Relaxed structures: I41md NbP(001) on P213 PtAl(100)

2 cells of NbP(001) on 1 of PtAl(100), with [110] along [010]; the film is strained by +3.3% and +3.3% in the plane and −2.8% along its normal. The learned potential PET-MAD placed the film on the substrate, for up to three pairs of terminations. DFT then relaxed up to 6 Å on each side of the interface, with the rest of the substrate held and the rest of the film rigid, and the same atoms of each slab alone.

The interface (10 Al, 10 Nb, 10 P and 10 Pt atoms), relaxed in r2SCAN+rVV10:
40
Lattice="4.8691 0 0 0 4.8691 0 0 0 38.4" pbc="T T F"
Al 4.382 1.974 7.059
Pt 1.983 2.855 7.108
Al 2.015 0.453 7.793
Pt 4.454 4.41 7.884
Al 2.918 2.905 9.419
Pt 0.466 1.947 9.48
Pt 2.888 0.461 10.331
Al 0.457 4.391 10.318
Al 4.411 1.976 11.846
Pt 1.972 2.897 11.842
Al 1.961 0.461 12.731
Pt 4.402 4.396 12.736
Pt 0.463 1.964 14.27
Al 2.891 2.909 14.292
Pt 2.886 0.477 15.129
Al 0.449 4.39 15.175
Al 4.407 1.983 16.733
Pt 1.974 2.93 16.775
Al 1.885 0.571 17.462
Pt 4.369 4.43 17.562
Nb 3.542 1.635 19.51
Nb 1.233 3.93 19.597
P 1.142 1.524 20.372
P 3.674 4.062 20.355
Nb 2.401 0.364 22.259
Nb 4.828 2.803 22.255
P 4.833 0.366 23.163
P 2.393 2.802 23.155
Nb 1.183 1.578 25.038
Nb 3.618 4.013 25.038
P 3.62 1.579 25.929
P 1.185 4.013 25.929
Nb 4.839 0.363 27.791
Nb 2.405 2.797 27.791
P 2.406 0.362 28.709
P 4.84 2.796 28.709
Nb 3.624 1.579 30.633
Nb 1.19 4.013 30.633
P 1.189 1.581 31.445
P 3.624 4.016 31.445

The strained slab of I41md NbP(001) alone (10 Nb and 10 P atoms), relaxed in r2SCAN+rVV10:
20
Lattice="4.8691 0 0 0 4.8691 0 0 0 25.6" pbc="T T F"
Nb 3.622 1.569 6.995
Nb 1.188 4.003 6.995
P 1.187 1.569 7.357
P 3.622 4.003 7.357
Nb 2.405 0.351 9.38
Nb 4.84 2.786 9.38
P 4.84 0.351 10.31
P 2.405 2.786 10.31
Nb 1.188 1.569 12.203
Nb 3.622 4.003 12.203
P 3.624 1.569 13.094
P 1.189 4.004 13.094
Nb 4.843 0.353 14.956
Nb 2.409 2.788 14.956
P 2.41 0.352 15.875
P 4.845 2.787 15.875
Nb 3.628 1.569 17.799
Nb 1.194 4.004 17.799
P 1.193 1.572 18.611
P 3.628 4.006 18.611
